Relaxed structures: P-6m2 TaN(10-10) on Pm-3m Ca3PN(100)

10 cells of TaN(10-10) on 4 of Ca3PN(100), with [1-211] along [001]; the film is strained by +3.1% and +1.4% in the plane and −0.7% along its normal. The learned potential PET-MAD placed the film on the substrate, for up to three pairs of terminations. DFT then relaxed up to 6 Å on each side of the interface, with the rest of the substrate held and the rest of the film rigid, and the same atoms of each slab alone.

The interface (60 Ca, 70 N, 20 P and 50 Ta atoms), relaxed in r2SCAN+rVV10:
200
Lattice="0 9.3948 0 -9.3948 0 0 0 0 50.4" pbc="T T F"
Ca -3.041 -0.001 7.057
Ca -3.041 4.697 7.057
N -2.438 2.343 7.151
N -2.438 7.041 7.151
Ca -0.342 2.348 7.52
Ca -0.342 7.045 7.52
P -9.216 0.001 9.327
Ca -6.713 2.347 9.342
Ca -3.012 2.346 9.347
P -9.216 4.698 9.327
Ca -6.713 7.044 9.342
Ca -3.012 7.044 9.347
P -4.734 4.694 9.63
P -4.734 9.392 9.63
Ca -0.01 2.345 11.435
Ca -0.01 7.043 11.435
N -7.024 2.346 11.606
Ca -7.08 4.695 11.632
Ca -2.278 4.695 11.613
N -7.024 7.044 11.606
Ca -7.08 9.393 11.632
Ca -2.278 9.392 11.613
N -2.355 2.347 11.651
N -2.355 7.044 11.651
Ca -4.696 2.343 11.916
Ca -4.696 7.04 11.916
P -4.697 0 13.987
P 0 0 13.987
Ca -7.046 2.349 13.987
Ca -2.349 2.349 13.987
P -4.697 4.697 13.987
P 0 4.697 13.987
Ca -7.046 7.046 13.987
Ca -2.349 7.046 13.987
Ca -7.046 0 16.336
Ca -2.349 0 16.336
N -7.046 2.349 16.336
Ca -4.697 2.349 16.336
N -2.349 2.349 16.336
Ca 0 2.349 16.336
Ca -7.046 4.697 16.336
Ca -2.349 4.697 16.336
N -7.046 7.046 16.336
Ca -4.697 7.046 16.336
N -2.349 7.046 16.336
Ca 0 7.046 16.336
P -4.697 0 18.684
P 0 0 18.684
Ca -7.046 2.349 18.684
Ca -2.349 2.349 18.684
P -4.697 4.697 18.684
P 0 4.697 18.684
Ca -7.046 7.046 18.684
Ca -2.349 7.046 18.684
Ca -7.046 0 21.033
Ca -2.349 0 21.033
N -7.046 2.349 21.033
Ca -4.697 2.349 21.033
N -2.349 2.349 21.033
Ca 0 2.349 21.033
Ca -7.046 4.697 21.033
Ca -2.349 4.697 21.033
N -7.046 7.046 21.033
Ca -4.697 7.046 21.033
N -2.349 7.046 21.033
Ca 0 7.046 21.033
P -4.697 0 23.382
P 0 0 23.382
Ca -7.046 2.349 23.382
Ca -2.349 2.349 23.382
P -4.697 4.697 23.382
P 0 4.697 23.382
Ca -7.046 7.046 23.382
Ca -2.349 7.046 23.382
Ca -0.013 1.986 25.52
Ca -9.358 7.397 25.54
Ca -6.617 0.003 25.73
Ca -1.896 4.694 25.665
N -7.049 7.073 25.748
Ca -2.677 9.392 25.741
N -7.081 2.326 25.758
N -2.38 2.39 25.849
Ca -7.387 4.722 25.825
N -2.31 6.989 25.762
Ca -4.744 2.774 25.927
Ca -4.692 6.676 25.918
P -0.105 0.004 27.586
P -4.505 9.001 27.938
Ca -7.553 2.349 28.047
P -0.069 4.722 27.966
Ca -1.998 7.104 27.996
Ca -2.103 2.373 28.128
Ca -7.205 7.19 28.091
P -5.323 4.659 28.267
Ca -5.495 0.865 30.246
Ca -4.741 6.82 30.221
Ca -8.982 9.218 30.237
N -7.685 1.861 30.446
Ca -7.649 4.424 30.4
N -6.816 8.037 30.447
Ta -7.786 1.783 32.334
Ta -6.851 8.094 32.328
N -7.848 6.224 32.549
N -4.915 7.222 32.543
N -8.737 9.174 32.548
N -5.882 0.703 32.551
N -0.301 2.636 32.629
N -6.835 3.618 32.579
N -3.122 1.629 32.66
N -4.039 4.463 32.673
N -1.231 5.427 32.707
N -2.142 8.239 32.655
Ta -2.175 3.53 33.303
Ta -5.907 5.372 33.346
Ta -3.072 6.33 33.334
Ta -1.214 0.722 33.353
Ta -4.974 2.583 33.358
Ta -8.788 4.496 33.372
Ta -0.284 7.287 33.351
Ta -4.034 9.162 33.355
N -2.636 0.237 35.024
N -3.582 3.053 35.028
N -0.757 3.983 35.039
N -7.336 4.936 35.018
N -4.534 5.887 35.024
N -1.695 6.818 35.037
N -9.286 1.141 35.093
N -6.327 2.129 35.081
N -8.35 7.737 35.079
N -5.387 8.723 35.08
Ta -7.337 0.236 35.824
Ta -8.267 3.007 35.843
Ta -6.408 6.858 35.829
Ta -4.519 1.178 35.866
Ta -1.698 2.111 35.866
Ta -5.462 3.994 35.864
Ta -2.641 4.933 35.862
Ta -9.214 5.878 35.87
Ta -3.583 7.76 35.867
Ta -0.76 8.691 35.868
N -5.929 0.707 37.535
N -3.111 1.646 37.535
N -0.292 2.586 37.535
N -6.869 3.525 37.535
N -4.05 4.465 37.535
N -1.232 5.404 37.535
N -7.808 6.344 37.535
N -4.989 7.283 37.535
N -2.171 8.223 37.535
N -8.747 9.162 37.535
Ta -1.232 0.707 38.373
Ta -7.808 1.647 38.373
Ta -4.99 2.586 38.373
Ta -2.171 3.526 38.373
Ta -8.748 4.465 38.373
Ta -5.929 5.404 38.373
Ta -3.111 6.344 38.373
Ta -0.292 7.284 38.373
Ta -6.869 8.223 38.373
Ta -4.05 9.162 38.373
N -2.645 0.236 40.044
N -9.222 1.176 40.044
N -6.403 2.115 40.044
N -3.585 3.055 40.044
N -0.766 3.994 40.044
N -7.343 4.934 40.044
N -4.524 5.873 40.044
N -1.706 6.813 40.044
N -8.282 7.752 40.044
N -5.464 8.692 40.044
Ta -7.336 0.239 40.892
Ta -4.518 1.179 40.892
Ta -1.699 2.118 40.892
Ta -8.276 3.058 40.892
Ta -5.457 3.997 40.892
Ta -2.639 4.936 40.892
Ta -9.215 5.876 40.892
Ta -6.397 6.816 40.892
Ta -3.578 7.755 40.892
Ta -0.76 8.694 40.892
N -5.931 0.709 42.578
N -3.112 1.649 42.578
N -0.294 2.588 42.578
N -6.87 3.528 42.578
N -4.052 4.467 42.578
N -1.233 5.407 42.578
N -7.81 6.346 42.578
N -4.991 7.286 42.578
N -2.173 8.225 42.578
N -8.749 9.165 42.578
Ta -1.231 0.709 43.35
Ta -7.808 1.649 43.35
Ta -4.989 2.588 43.35
Ta -2.171 3.528 43.35
Ta -8.747 4.467 43.35
Ta -5.929 5.407 43.35
Ta -3.11 6.346 43.35
Ta -0.292 7.285 43.35
Ta -6.868 8.225 43.35
Ta -4.05 9.164 43.35

The strained slab of P-6m2 TaN(10-10) alone (50 N and 50 Ta atoms), relaxed in r2SCAN+rVV10:
100
Lattice="0 9.3948 0 -9.3948 0 0 0 0 24" pbc="T T F"
N -5.94 0.703 6.685
N -3.121 1.643 6.685
N -0.303 2.582 6.685
N -6.879 3.522 6.685
N -4.061 4.461 6.685
N -1.242 5.401 6.685
N -7.819 6.34 6.685
N -5 7.28 6.685
N -2.182 8.219 6.685
N -8.758 9.159 6.685
Ta -1.241 0.704 7.266
Ta -7.818 1.643 7.266
Ta -4.999 2.583 7.266
Ta -2.181 3.522 7.266
Ta -8.757 4.462 7.266
Ta -5.939 5.401 7.266
Ta -3.12 6.341 7.266
Ta -0.302 7.28 7.266
Ta -6.878 8.22 7.266
Ta -4.06 9.159 7.266
N -2.652 0.234 9.023
N -9.228 1.173 9.022
N -6.41 2.113 9.023
N -3.591 3.052 9.022
N -0.773 3.992 9.023
N -7.349 4.931 9.023
N -4.531 5.871 9.023
N -1.712 6.81 9.023
N -8.289 7.75 9.023
N -5.47 8.689 9.023
Ta -7.349 0.234 9.843
Ta -4.531 1.173 9.843
Ta -1.713 2.113 9.843
Ta -8.289 3.052 9.843
Ta -5.471 3.992 9.843
Ta -2.652 4.931 9.843
Ta -9.228 5.871 9.843
Ta -6.41 6.81 9.843
Ta -3.592 7.75 9.843
Ta -0.773 8.689 9.843
N -5.941 0.704 11.527
N -3.122 1.643 11.527
N -0.304 2.583 11.527
N -6.88 3.522 11.527
N -4.062 4.462 11.527
N -1.244 5.401 11.527
N -7.82 6.341 11.527
N -5.001 7.28 11.527
N -2.183 8.22 11.527
N -8.759 9.159 11.527
Ta -1.244 0.704 12.365
Ta -7.82 1.643 12.365
Ta -5.002 2.583 12.365
Ta -2.183 3.522 12.365
Ta -8.76 4.462 12.365
Ta -5.941 5.401 12.365
Ta -3.123 6.341 12.365
Ta -0.304 7.28 12.365
Ta -6.881 8.22 12.365
Ta -4.062 9.159 12.365
N -2.657 0.233 14.035
N -9.234 1.173 14.035
N -6.415 2.112 14.035
N -3.597 3.052 14.035
N -0.778 3.991 14.035
N -7.355 4.931 14.035
N -4.536 5.87 14.035
N -1.718 6.81 14.035
N -8.294 7.749 14.035
N -5.476 8.689 14.035
Ta -7.348 0.236 14.883
Ta -4.53 1.175 14.883
Ta -1.711 2.115 14.883
Ta -8.287 3.054 14.883
Ta -5.469 3.994 14.883
Ta -2.651 4.933 14.883
Ta -9.227 5.873 14.883
Ta -6.409 6.812 14.883
Ta -3.59 7.752 14.883
Ta -0.772 8.691 14.883
N -5.943 0.706 16.57
N -3.124 1.646 16.57
N -0.306 2.585 16.57
N -6.882 3.525 16.57
N -4.064 4.464 16.57
N -1.245 5.404 16.57
N -7.822 6.343 16.57
N -5.003 7.282 16.57
N -2.185 8.222 16.57
N -8.761 9.162 16.57
Ta -1.243 0.706 17.341
Ta -7.82 1.645 17.341
Ta -5.001 2.585 17.341
Ta -2.183 3.524 17.341
Ta -8.759 4.464 17.341
Ta -5.941 5.403 17.341
Ta -3.122 6.343 17.341
Ta -0.304 7.282 17.341
Ta -6.88 8.222 17.341
Ta -4.062 9.161 17.341

The interface (60 Ca, 70 N, 20 P and 50 Ta atoms), relaxed in r2SCAN+rVV10:
200
Lattice="0 9.3948 0 -9.3948 0 0 0 0 50.4" pbc="T T F"
Ca -1.992 2.349 7.221
Ca -1.992 7.046 7.221
P -0.387 4.691 7.585
P -0.387 9.389 7.585
Ca -7.16 4.694 8.864
Ca -7.16 9.392 8.864
Ca -9.29 2.343 9.341
Ca -9.29 7.04 9.341
N -6.971 2.348 9.511
N -2.506 2.345 9.476
N -6.971 7.045 9.511
N -2.506 7.042 9.476
Ca -2.227 4.695 9.742
Ca -2.227 9.392 9.742
Ca -4.748 2.348 10.073
Ca -4.748 7.046 10.073
Ca -7.264 2.348 11.819
Ca -7.264 7.045 11.819
Ca -2.212 2.346 11.917
Ca -2.212 7.043 11.917
P -4.595 0.002 11.995
P -0.056 0.003 12.023
P -4.595 4.7 11.995
P -0.056 4.7 12.023
Ca -7.046 0 14.221
Ca -2.349 0 14.221
N -7.046 2.349 14.221
Ca -4.697 2.349 14.221
N -2.349 2.349 14.221
Ca 0 2.349 14.221
Ca -7.046 4.697 14.221
Ca -2.349 4.697 14.221
N -7.046 7.046 14.221
Ca -4.697 7.046 14.221
N -2.349 7.046 14.221
Ca 0 7.046 14.221
P -4.697 0 16.57
P 0 0 16.57
Ca -7.046 2.349 16.57
Ca -2.349 2.349 16.57
P -4.697 4.697 16.57
P 0 4.697 16.57
Ca -7.046 7.046 16.57
Ca -2.349 7.046 16.57
Ca -7.046 0 18.918
Ca -2.349 0 18.918
N -7.046 2.349 18.918
Ca -4.697 2.349 18.918
N -2.349 2.349 18.918
Ca 0 2.349 18.918
Ca -7.046 4.697 18.918
Ca -2.349 4.697 18.918
N -7.046 7.046 18.918
Ca -4.697 7.046 18.918
N -2.349 7.046 18.918
Ca 0 7.046 18.918
P -4.697 0 21.267
P 0 0 21.267
Ca -7.046 2.349 21.267
Ca -2.349 2.349 21.267
P -4.697 4.697 21.267
P 0 4.697 21.267
Ca -7.046 7.046 21.267
Ca -2.349 7.046 21.267
Ca -7.046 0 23.616
Ca -2.349 0 23.616
N -7.046 2.349 23.616
Ca -4.697 2.349 23.616
N -2.349 2.349 23.616
Ca 0 2.349 23.616
Ca -7.046 4.697 23.616
Ca -2.349 4.697 23.616
N -7.046 7.046 23.616
Ca -4.697 7.046 23.616
N -2.349 7.046 23.616
Ca 0 7.046 23.616
P -4.758 4.769 25.706
P -9.194 0.047 25.797
P -9.246 4.89 25.809
P -4.825 9.304 25.8
Ca -6.873 2.381 25.896
Ca -6.905 7.106 25.86
Ca -2.488 6.885 26.024
Ca -2.991 2.118 26.418
Ca -0.199 2.554 27.668
Ca -0.004 7.176 27.701
Ca -6.709 4.732 27.912
Ca -6.97 0.193 27.966
N -7.387 2.48 28.246
N -7.124 7.246 28.238
Ca -4.543 7.355 28.364
N -2.202 1.965 28.576
N -2.193 7.272 28.554
Ca -2.025 9.317 29.678
Ca -3.807 2.607 29.968
Ca -2.306 5.629 30.073
P -5.072 5.024 30.175
Ca -7.143 2.659 30.433
Ca -7.001 7.062 30.449
P -5.182 0.181 30.749
N -4.878 0.179 32.529
N -7.708 1.202 32.535
N -3.891 2.95 32.5
N -0.186 4.906 32.521
N -2.91 5.875 32.481
N -8.594 7.696 32.482
N -2.032 8.691 32.458
N -1.111 2.083 32.558
N -6.82 3.912 32.566
N -5.858 6.828 32.588
Ta -4.879 4.903 32.948
Ta -0.156 0.219 33.178
Ta -2.939 1.151 33.199
Ta -5.801 2.094 33.227
Ta -8.649 3.02 33.247
Ta -2.04 3.957 33.201
Ta -1.085 6.788 33.184
Ta -3.906 7.686 33.169
Ta -6.761 8.652 33.216
Ta -7.696 5.815 33.253
N -6.274 0.675 34.897
N -9.102 1.607 34.915
N -2.524 2.557 34.901
N -5.34 3.476 34.886
N -8.16 4.436 34.924
N -1.589 5.374 34.895
N -4.383 6.327 34.87
N -7.221 7.252 34.917
N -0.637 8.194 34.88
N -3.46 9.119 34.869
Ta -1.581 0.671 35.728
Ta -4.402 1.616 35.727
Ta -7.215 2.554 35.742
Ta -0.653 3.495 35.74
Ta -3.474 4.439 35.704
Ta -6.262 5.367 35.716
Ta -9.1 6.314 35.736
Ta -2.525 7.251 35.716
Ta -5.333 8.186 35.725
Ta -8.163 9.132 35.732
N -4.87 0.205 37.409
N -7.689 1.144 37.409
N -1.112 2.084 37.409
N -3.931 3.023 37.409
N -6.749 3.963 37.409
N -0.173 4.902 37.409
N -2.991 5.842 37.409
N -5.81 6.781 37.409
N -8.628 7.721 37.409
N -2.052 8.66 37.409
Ta -0.173 0.205 38.248
Ta -2.991 1.145 38.248
Ta -5.81 2.084 38.248
Ta -8.628 3.023 38.248
Ta -2.052 3.963 38.248
Ta -4.87 4.902 38.248
Ta -7.689 5.842 38.248
Ta -1.112 6.781 38.248
Ta -3.931 7.721 38.248
Ta -6.749 8.66 38.248
N -6.279 0.679 39.918
N -9.097 1.619 39.918
N -2.521 2.558 39.918
N -5.339 3.498 39.918
N -8.158 4.437 39.918
N -1.581 5.377 39.918
N -4.4 6.316 39.918
N -7.218 7.255 39.918
N -0.642 8.195 39.918
N -3.46 9.134 39.918
Ta -1.584 0.672 40.766
Ta -4.402 1.612 40.766
Ta -7.221 2.552 40.766
Ta -0.644 3.491 40.766
Ta -3.463 4.43 40.766
Ta -6.281 5.37 40.766
Ta -9.1 6.309 40.766
Ta -2.523 7.249 40.766
Ta -5.342 8.188 40.766
Ta -8.16 9.128 40.766
N -4.872 0.207 42.452
N -7.691 1.146 42.452
N -1.115 2.086 42.452
N -3.933 3.025 42.452
N -6.751 3.965 42.452
N -0.175 4.904 42.452
N -2.994 5.843 42.452
N -5.812 6.783 42.452
N -8.63 7.722 42.452
N -2.054 8.662 42.452
Ta -0.175 0.205 43.224
Ta -2.993 1.144 43.224
Ta -5.812 2.084 43.224
Ta -8.63 3.023 43.224
Ta -2.054 3.962 43.224
Ta -4.872 4.902 43.224
Ta -7.691 5.842 43.224
Ta -1.114 6.781 43.224
Ta -3.933 7.721 43.224
Ta -6.751 8.66 43.224
